Relaxed crystal structures

LaMgSi (I4/mmm), relaxed in r2SCAN+rVV10:
{"group": "I4/mmm", "cell": {"a": 4.314, "c": 15.902}, "sites": [["La", "4e", 0, 0, 0.1681], ["Mg", "4c", 0, 0.5, 0], ["Si", "4e", 0, 0, 0.3742]]}

CeSmSi (I4/mmm), relaxed in r2SCAN+rVV10:
{"group": "I4/mmm", "cell": {"a": 4.242, "c": 16.752}, "sites": [["Ce", "4c", 0, 0.5, 0], ["Sm", "4e", 0, 0, 0.1802], ["Si", "4e", 0, 0, 0.3642]]}

PrSmSi (I4/mmm), relaxed in r2SCAN+rVV10:
{"group": "I4/mmm", "cell": {"a": 4.475, "c": 16.507}, "sites": [["Pr", "4c", 0, 0.5, 0], ["Sm", "4e", 0, 0, 0.1827], ["Si", "4e", 0, 0, 0.3619]]}

ThSiS (I4/mmm), relaxed in r2SCAN+rVV10:
{"group": "I4/mmm", "cell": {"a": 3.899, "c": 17.162}, "sites": [["Th", "4e", 0, 0, 0.1374], ["Si", "4c", 0, 0.5, 0], ["S", "4e", 0, 0, 0.3115]]}

HfTaSi (I4/mmm), relaxed in r2SCAN+rVV10:
{"group": "I4/mmm", "cell": {"a": 3.812, "c": 14.519}, "sites": [["Hf", "4e", 0, 0, 0.1775], ["Ta", "4c", 0, 0.5, 0], ["Si", "4e", 0, 0, 0.366]]}

ThSiTe (I4/mmm), relaxed in r2SCAN+rVV10:
{"group": "I4/mmm", "cell": {"a": 4.155, "c": 18.462}, "sites": [["Th", "4e", 0, 0, 0.1206], ["Si", "4c", 0, 0.5, 0], ["Te", "4e", 0, 0, 0.3109]]}

ThSiSe (I4/mmm), relaxed in r2SCAN+rVV10:
{"group": "I4/mmm", "cell": {"a": 3.99, "c": 17.665}, "sites": [["Th", "4e", 0, 0, 0.1306], ["Si", "4c", 0, 0.5, 0], ["Se", "4e", 0, 0, 0.3109]]}

PrScSi (I4/mmm), relaxed in r2SCAN+rVV10:
{"group": "I4/mmm", "cell": {"a": 4.302, "c": 16.001}, "sites": [["Pr", "4e", 0, 0, 0.1776], ["Sc", "4c", 0, 0.5, 0], ["Si", "4e", 0, 0, 0.38]]}

CeScSi (I4/mmm), relaxed in r2SCAN+rVV10:
{"group": "I4/mmm", "cell": {"a": 4.287, "c": 15.955}, "sites": [["Ce", "4e", 0, 0, 0.1781], ["Sc", "4c", 0, 0.5, 0], ["Si", "4e", 0, 0, 0.3794]]}

CeHoSi (I4/mmm), relaxed in r2SCAN+rVV10:
{"group": "I4/mmm", "cell": {"a": 4.14, "c": 16.541}, "sites": [["Ce", "4c", 0, 0.5, 0], ["Ho", "4e", 0, 0, 0.18], ["Si", "4e", 0, 0, 0.3591]]}

CeThSi (I4/mmm), relaxed in r2SCAN+rVV10:
{"group": "I4/mmm", "cell": {"a": 4.247, "c": 16.883}, "sites": [["Ce", "4c", 0, 0.5, 0], ["Th", "4e", 0, 0, 0.1796], ["Si", "4e", 0, 0, 0.3651]]}
